Relaxed structures: I4/m Ti5Se4(100) on Pmc21 AlGaN2(010) [wurtzite (10-10)]

3 cells of Ti5Se4(100) on 6 of AlGaN2(010), with [010] along [100]; the film is strained by −2.4% and −2.7% in the plane and +2.3% along its normal. The learned potential PET-MAD placed the film on the substrate, for up to three pairs of terminations. DFT then relaxed up to 6 Å on each side of the interface, with the rest of the substrate held and the rest of the film rigid, and the same atoms of each slab alone.

The interface (48 Al, 48 Ga, 96 N, 36 Se and 45 Ti atoms), relaxed in r2SCAN+rVV10:
273
Lattice="9.4244 0 0 0 10.1755 0 0 0 50.4" pbc="T T F"
N 0 1.965 6.715
N 3.142 1.965 6.715
N 6.283 1.965 6.715
N 0 7.053 6.715
N 3.142 7.053 6.715
N 6.283 7.053 6.715
Ga 0 0.17 6.928
Ga 3.141 0.17 6.928
Ga 6.282 0.17 6.928
Ga 0 5.258 6.928
Ga 3.141 5.258 6.928
Ga 6.282 5.258 6.928
Al 1.572 2.531 7.477
Al 4.713 2.531 7.477
Al 7.855 2.531 7.477
Al 1.572 7.619 7.477
Al 4.713 7.619 7.477
Al 7.855 7.619 7.477
N 1.571 4.422 7.584
N 4.713 4.422 7.584
N 7.854 4.422 7.584
N 1.571 9.51 7.584
N 4.713 9.51 7.584
N 7.854 9.51 7.584
N 1.57 1.895 9.319
N 4.712 1.895 9.319
N 7.853 1.895 9.319
N 1.57 6.983 9.319
N 4.712 6.983 9.319
N 7.853 6.983 9.319
Al 1.571 0.012 9.403
Al 4.712 0.012 9.403
Al 7.854 0.012 9.403
Al 1.571 5.1 9.403
Al 4.712 5.1 9.403
Al 7.854 5.1 9.403
Ga 0 2.53 10.247
Ga 3.141 2.53 10.247
Ga 6.282 2.53 10.247
N 0 4.499 10.228
N 3.141 4.499 10.228
N 6.282 4.499 10.228
Ga 0 7.618 10.247
Ga 3.141 7.618 10.247
Ga 6.282 7.618 10.247
N 0 9.587 10.228
N 3.141 9.587 10.228
N 6.282 9.587 10.228
Ga 0 0.002 12.086
Ga 3.141 0.002 12.086
Ga 6.283 0.002 12.086
N 0 1.963 12.115
N 3.141 1.963 12.115
N 6.283 1.963 12.115
Ga 0 5.09 12.086
Ga 3.141 5.09 12.086
Ga 6.283 5.09 12.086
N 0 7.051 12.115
N 3.141 7.051 12.115
N 6.283 7.051 12.115
Al 1.571 2.544 12.987
Al 4.712 2.544 12.987
Al 7.854 2.544 12.987
N 1.571 4.433 13.025
N 4.712 4.433 13.025
N 7.854 4.433 13.025
Al 1.571 7.632 12.987
Al 4.712 7.632 12.987
Al 7.854 7.632 12.987
N 1.571 9.52 13.025
N 4.712 9.52 13.025
N 7.854 9.52 13.025
Al 1.571 0 14.79
Al 4.712 0 14.79
Al 7.854 0 14.79
N 1.571 1.889 14.753
N 4.712 1.889 14.753
N 7.854 1.889 14.753
Al 1.571 5.088 14.79
Al 4.712 5.088 14.79
Al 7.854 5.088 14.79
N 1.571 6.976 14.753
N 4.712 6.976 14.753
N 7.854 6.976 14.753
Ga 0 2.546 15.691
Ga 3.141 2.546 15.691
Ga 6.283 2.546 15.691
N 0 4.507 15.662
N 3.141 4.507 15.662
N 6.283 4.507 15.662
Ga 0 7.634 15.691
Ga 3.141 7.634 15.691
Ga 6.283 7.634 15.691
N 0 9.595 15.662
N 3.141 9.595 15.662
N 6.283 9.595 15.662
Ga 0 0.002 17.521
Ga 3.141 0.002 17.521
Ga 6.283 0.002 17.521
Ga 0 5.09 17.521
Ga 3.141 5.09 17.521
Ga 6.283 5.09 17.521
N 0 1.963 17.55
N 3.141 1.963 17.55
N 6.283 1.963 17.55
N 0 7.051 17.55
N 3.141 7.051 17.55
N 6.283 7.051 17.55
Al 1.571 2.544 18.422
Al 4.712 2.544 18.422
Al 7.854 2.544 18.422
Al 1.571 7.632 18.422
Al 4.712 7.632 18.422
Al 7.854 7.632 18.422
N 1.571 4.433 18.46
N 4.712 4.433 18.46
N 7.854 4.433 18.46
N 1.571 9.52 18.46
N 4.712 9.52 18.46
N 7.854 9.52 18.46
Al 1.571 0 20.225
Al 4.712 0 20.225
Al 7.854 0 20.225
N 1.571 1.889 20.188
N 4.712 1.889 20.188
N 7.854 1.889 20.188
Al 1.571 5.088 20.225
Al 4.712 5.088 20.225
Al 7.854 5.088 20.225
N 1.571 6.976 20.188
N 4.712 6.976 20.188
N 7.854 6.976 20.188
Ga 0 2.546 21.126
Ga 3.141 2.546 21.126
Ga 6.283 2.546 21.126
N 0 4.507 21.097
N 3.141 4.507 21.097
N 6.283 4.507 21.097
Ga 0 7.634 21.126
Ga 3.141 7.634 21.126
Ga 6.283 7.634 21.126
N 0 9.595 21.097
N 3.141 9.595 21.097
N 6.283 9.595 21.097
Ga 9.409 5.084 22.95
N 9.412 1.949 22.967
N 3.136 1.959 22.993
N 6.31 1.958 22.995
Ga 3.138 5.073 22.968
Ga 6.311 5.078 22.968
N 3.135 7.044 22.976
N 6.298 7.047 22.982
N 9.407 7.042 22.961
Ga 3.139 10.166 22.976
Ga 6.313 10.168 22.977
Ga 9.41 10.174 22.956
Al 1.533 2.535 23.832
Al 4.726 2.549 23.806
Al 1.544 7.648 23.798
Al 4.714 7.636 23.805
Al 7.868 7.645 23.841
Al 7.887 2.538 23.875
N 1.533 4.419 23.864
N 4.736 4.433 23.859
N 7.882 4.43 23.944
N 1.535 9.53 23.885
N 4.735 9.521 23.868
N 7.884 9.531 23.962
N 1.533 6.957 25.525
N 1.504 1.872 25.614
N 4.729 1.86 25.628
Al 1.563 5.085 25.639
N 4.72 6.95 25.61
N 7.828 6.954 25.616
N 7.901 1.873 25.681
Al 4.742 5.061 25.685
Al 1.544 10.143 25.703
Al 4.737 10.143 25.697
Al 7.838 5.072 25.763
Al 7.884 10.14 25.823
Ga 3.111 2.65 26.224
Ga 6.305 2.667 26.316
N 3.141 4.476 26.309
Ga 3.108 7.715 26.286
Ga 6.272 7.773 26.3
N 3.145 9.548 26.338
N 6.278 4.474 26.531
N 6.285 9.574 26.543
Ga 9.414 7.487 26.569
N 0.019 4.685 26.739
Ga 0.004 2.537 26.791
N 0.035 9.475 26.764
Ti 0.327 5.392 28.618
Se 2.357 7.11 28.631
Se 2.349 0.384 28.708
Se 2.296 3.747 28.785
Ti 0.363 8.979 28.768
Ti 0.477 2.014 29.309
Ti 3.347 8.868 30.238
Ti 3.391 2.051 30.283
Ti 3.362 5.435 30.254
Se 8.495 7.144 30.263
Se 8.459 3.802 30.441
Se 8.428 0.316 30.471
Ti 1.565 7.156 31.168
Ti 1.582 0.341 31.264
Ti 1.575 3.786 31.289
Se 4.282 0.362 31.91
Se 4.278 3.755 31.915
Se 4.243 7.154 31.889
Ti 9.12 5.488 32.289
Ti 9.122 8.81 32.304
Ti 9.126 2.063 32.406
Ti 2.835 2.059 33.222
Ti 2.84 5.447 33.211
Ti 2.839 8.855 33.208
Se 6.849 2.063 33.556
Se 6.85 5.457 33.55
Se 6.851 8.841 33.551
Se 0.987 0.349 33.841
Se 0.986 3.779 33.849
Se 0.994 7.147 33.784
Ti 5.046 0.362 34.342
Ti 5.045 3.759 34.343
Ti 5.039 7.149 34.334
Ti 8.152 0.367 34.971
Ti 8.152 3.759 34.971
Ti 8.152 7.151 34.971
Se 3.653 2.059 35.663
Se 3.653 5.45 35.663
Se 3.653 8.842 35.663
Ti 6.293 2.06 36.217
Ti 6.293 5.452 36.217
Ti 6.293 8.844 36.217
Se 8.934 2.065 36.77
Se 8.934 5.457 36.77
Se 8.934 8.849 36.77
Ti 4.43 0.367 37.462
Ti 4.43 3.759 37.462
Ti 4.43 7.151 37.462
Ti 7.543 0.367 38.118
Ti 7.543 3.759 38.118
Ti 7.543 7.151 38.118
Se 2.115 0.364 38.498
Se 2.115 3.755 38.498
Se 2.115 7.147 38.498
Se 5.749 2.063 38.845
Se 5.749 5.455 38.845
Se 5.749 8.847 38.845
Ti 0.301 2.06 39.239
Ti 0.301 5.452 39.239
Ti 0.301 8.843 39.239
Ti 3.455 2.059 39.897
Ti 3.455 5.45 39.897
Ti 3.455 8.842 39.897
Se 8.309 0.363 40.599
Se 8.309 3.755 40.599
Se 8.309 7.147 40.599
Ti 1.566 0.362 41.113
Ti 1.566 3.754 41.113
Ti 1.566 7.146 41.113
Se 4.223 0.362 41.718
Se 4.223 3.753 41.718
Se 4.223 7.145 41.718
Ti 9.266 2.059 42.257
Ti 9.266 5.451 42.257
Ti 9.266 8.843 42.257
Ti 2.689 2.06 42.865
Ti 2.689 5.451 42.865
Ti 2.689 8.843 42.865
Se 1.016 0.363 43.793
Se 1.016 3.754 43.793
Se 1.016 7.146 43.793

The strained slab of I4/m Ti5Se4(100) alone (36 Se and 45 Ti atoms), relaxed in r2SCAN+rVV10:
81
Lattice="9.4244 0 0 0 10.1755 0 0 0 28.8" pbc="T T F"
Se 2.208 0.368 6.831
Se 2.208 3.76 6.831
Se 2.208 7.152 6.831
Ti 0.494 2.064 7.682
Ti 0.494 5.456 7.682
Ti 0.494 8.848 7.682
Ti 3.404 2.064 8.362
Ti 3.404 5.456 8.362
Ti 3.404 8.848 8.362
Se 8.415 0.368 8.865
Se 8.415 3.76 8.865
Se 8.415 7.152 8.865
Ti 1.641 0.368 9.465
Ti 1.641 3.76 9.465
Ti 1.641 7.152 9.465
Se 4.337 0.368 10.019
Se 4.337 3.76 10.019
Se 4.337 7.152 10.019
Ti 9.135 2.064 10.696
Ti 9.134 5.456 10.696
Ti 9.134 8.848 10.696
Ti 2.888 2.064 11.345
Ti 2.888 5.456 11.345
Ti 2.888 8.847 11.345
Se 6.853 2.064 11.774
Se 6.853 5.456 11.774
Se 6.853 8.848 11.774
Se 1.065 0.368 12.076
Se 1.065 3.76 12.076
Se 1.065 7.152 12.076
Ti 5.057 0.367 12.508
Ti 5.057 3.759 12.508
Ti 5.057 7.15 12.508
Ti 8.179 0.369 13.155
Ti 8.179 3.761 13.155
Ti 8.179 7.153 13.155
Se 3.679 2.061 13.846
Se 3.679 5.453 13.846
Se 3.679 8.845 13.846
Ti 6.319 2.062 14.4
Ti 6.319 5.454 14.4
Ti 6.319 8.846 14.4
Se 8.96 2.067 14.953
Se 8.96 5.459 14.953
Se 8.96 8.851 14.953
Ti 4.456 0.369 15.645
Ti 4.456 3.761 15.645
Ti 4.456 7.153 15.645
Ti 7.57 0.369 16.301
Ti 7.57 3.761 16.301
Ti 7.57 7.153 16.301
Se 2.142 0.366 16.681
Se 2.142 3.758 16.681
Se 2.142 7.149 16.681
Se 5.776 2.065 17.028
Se 5.776 5.457 17.028
Se 5.776 8.849 17.028
Ti 0.328 2.062 17.422
Ti 0.328 5.454 17.422
Ti 0.328 8.845 17.422
Ti 3.482 2.061 18.08
Ti 3.482 5.453 18.08
Ti 3.482 8.845 18.08
Se 8.335 0.365 18.782
Se 8.335 3.757 18.782
Se 8.335 7.149 18.782
Ti 1.593 0.365 19.296
Ti 1.593 3.756 19.296
Ti 1.593 7.148 19.296
Se 4.25 0.364 19.901
Se 4.25 3.756 19.901
Se 4.25 7.148 19.901
Ti 9.293 2.061 20.44
Ti 9.293 5.453 20.44
Ti 9.293 8.845 20.44
Ti 2.715 2.062 21.049
Ti 2.715 5.454 21.049
Ti 2.715 8.845 21.049
Se 1.043 0.365 21.976
Se 1.043 3.757 21.976
Se 1.043 7.148 21.976
